Relaxed surfaces of Lu2Ti2O7 (Fd-3m)

Miller indices refer to the conventional cell with roughly a = 10.0 Å. A slab's termination, or an adsorbate's site, needn't be the most stable one. Unless it was free, the lattice is the bulk crystal's, which may come from another functional.

A (211) slab (20 Lu, 70 O and 20 Ti atoms), relaxed in r2SCAN with the first 38 atoms held:
110
Lattice="7.0705 0 0 0 17.319 0 0 0 25.4453" pbc="T T F"
O 1.768 4.804 11.032
O 1.768 9.133 11.032
O 3.839 10.577 11.527
O 6.767 10.577 11.527
O 3.839 14.906 11.527
O 6.767 14.906 11.527
Lu 0 0 11.702
Lu 3.535 0 11.702
Ti 0 8.66 11.702
Ti 3.535 8.66 11.702
O 0.303 2.413 11.877
O 3.232 2.413 11.877
O 0.303 6.742 11.877
O 3.232 6.742 11.877
O 5.303 8.186 12.372
O 5.303 12.515 12.372
Ti 1.768 5.773 12.723
Lu 5.303 5.773 12.723
O 1.768 12.268 12.723
Lu 1.768 14.433 12.723
Ti 5.303 14.433 12.723
O 1.768 16.597 12.723
O 5.303 3.36 13.073
O 5.303 16.35 13.073
O 0.303 4.804 13.568
O 3.232 4.804 13.568
O 0.303 9.133 13.568
O 3.232 9.133 13.568
Ti 0 2.887 13.743
Ti 3.535 2.887 13.743
Lu 0 11.546 13.743
Lu 3.535 11.546 13.743
O 3.839 0.969 13.918
O 6.767 0.969 13.918
O 3.839 13.959 13.918
O 6.767 13.959 13.918
O 1.768 2.413 14.413
O 1.768 6.742 14.413
O 3.302 0.03 7.445
O 0.667 1.005 7.511
O 4.828 9.622 7.6
O 3.369 13.577 7.647
Ti 6.904 2.47 7.812
Lu 3.718 11.557 7.857
O 5.3 6.418 8.309
O 1.471 15.173 8.312
O 5.381 1.991 8.43
O 1.983 10.682 8.539
Ti 1.927 16.998 8.485
Ti 5.25 8.199 8.615
O 1.793 6.528 8.696
Lu 5.07 17.05 8.739
Lu 1.807 8.643 8.98
O 5.361 14.856 8.954
O 0.407 3.546 9.172
Ti 3.324 14.354 9.271
O 3.365 3.505 9.524
Ti 0.046 14.706 9.615
O 0.057 16.621 9.632
Lu 3.479 5.675 9.742
O 6.788 8.299 9.653
O 3.277 16.336 9.697
Lu 0.111 5.744 9.764
O 3.832 8.166 9.775
O 3.888 12.359 9.774
O 6.685 12.532 9.813
O 1.874 1.057 10.116
O 1.781 13.823 10.37
Ti 1.948 2.831 10.509
Lu 1.617 11.682 10.549
O 5.245 0.731 10.742
Lu 5.186 2.85 10.716
O 5.363 5.035 10.729
Ti 5.374 11.718 10.806
Ti 5.374 17.147 14.64
O 5.363 6.511 14.716
Lu 5.186 8.696 14.729
O 5.245 10.815 14.703
Ti 1.948 8.715 14.936
Lu 1.617 17.183 14.896
O 1.781 15.042 15.075
O 1.874 10.489 15.329
O 6.685 16.333 15.633
O 3.832 3.38 15.67
Lu 0.111 5.802 15.682
Lu 3.479 5.871 15.704
O 3.277 12.529 15.748
O 3.888 16.506 15.671
O 6.788 3.247 15.792
O 0.057 12.244 15.813
Ti 0.046 14.159 15.831
O 3.365 8.042 15.922
Ti 3.324 14.511 16.175
O 0.407 8 16.274
Lu 1.807 2.903 16.465
O 5.361 14.009 16.492
O 1.793 5.018 16.75
Lu 5.07 11.815 16.707
Ti 5.25 3.347 16.83
O 1.983 0.864 16.906
O 5.381 9.555 17.016
Ti 1.927 11.867 16.961
O 5.3 5.128 17.136
O 1.471 13.692 17.134
Ti 6.904 9.076 17.633
Lu 3.718 17.308 17.589
O 4.828 1.924 17.845
O 3.369 15.288 17.798
O 0.667 10.541 17.934
O 3.302 11.516 18.001

A (110) slab (12 Lu, 42 O and 12 Ti atoms), relaxed in r2SCAN with the first 22 atoms held:
66
Lattice="7.0705 0 0 0 9.9991 0 0 0 24.3815" pbc="T T F"
Ti 0 0 11.155
Ti 3.535 0 11.155
O 1.768 0.821 11.155
O 5.303 3.321 11.155
O 1.768 3.75 11.155
Lu 0 5 11.155
Lu 3.535 5 11.155
O 5.303 6.249 11.155
O 1.768 6.679 11.155
O 5.303 9.178 11.155
O 3.839 1.25 12.619
O 6.767 1.25 12.619
O 0.303 8.749 12.619
O 3.232 8.749 12.619
Lu 1.768 2.5 12.923
Ti 5.303 2.5 12.923
Ti 1.768 7.499 12.923
Lu 5.303 7.499 12.923
O 3.839 3.75 13.226
O 6.767 3.75 13.226
O 0.303 6.249 13.226
O 3.232 6.249 13.226
O 1.768 4.907 7.054
O 5.303 5.093 7.054
O 5.303 1.588 7.573
O 1.768 8.411 7.573
O 1.768 1.219 7.681
Ti 0 5 7.708
Ti 3.535 5 7.708
O 5.303 8.78 7.681
Lu 0 0 7.833
Lu 3.535 0 7.833
O 3.636 3.688 8.927
O 6.97 3.688 8.927
O 0.101 6.312 8.927
O 3.434 6.312 8.927
Ti 5.303 2.395 9.205
Ti 1.768 7.605 9.205
Lu 1.768 2.325 9.492
Lu 5.303 7.675 9.492
O 3.861 1.252 9.664
O 6.745 1.252 9.664
O 0.326 8.747 9.664
O 3.209 8.747 9.664
O 1.768 1.29 14.733
O 5.303 1.524 14.722
O 1.768 4.105 14.716
O 5.303 5.894 14.716
O 1.768 8.475 14.722
O 5.303 8.709 14.733
Ti 0 5 14.857
Ti 3.535 5 14.857
Lu 0 0 15.079
Lu 3.535 0 15.079
O 3.98 3.757 16.125
O 6.626 3.757 16.125
O 0.445 6.242 16.125
O 3.091 6.242 16.125
Lu 1.768 2.649 16.333
Lu 5.303 7.35 16.333
Ti 5.303 2.303 16.375
Ti 1.768 7.696 16.375
O 3.69 1.399 16.786
O 6.916 1.399 16.786
O 0.154 8.6 16.786
O 3.381 8.6 16.786
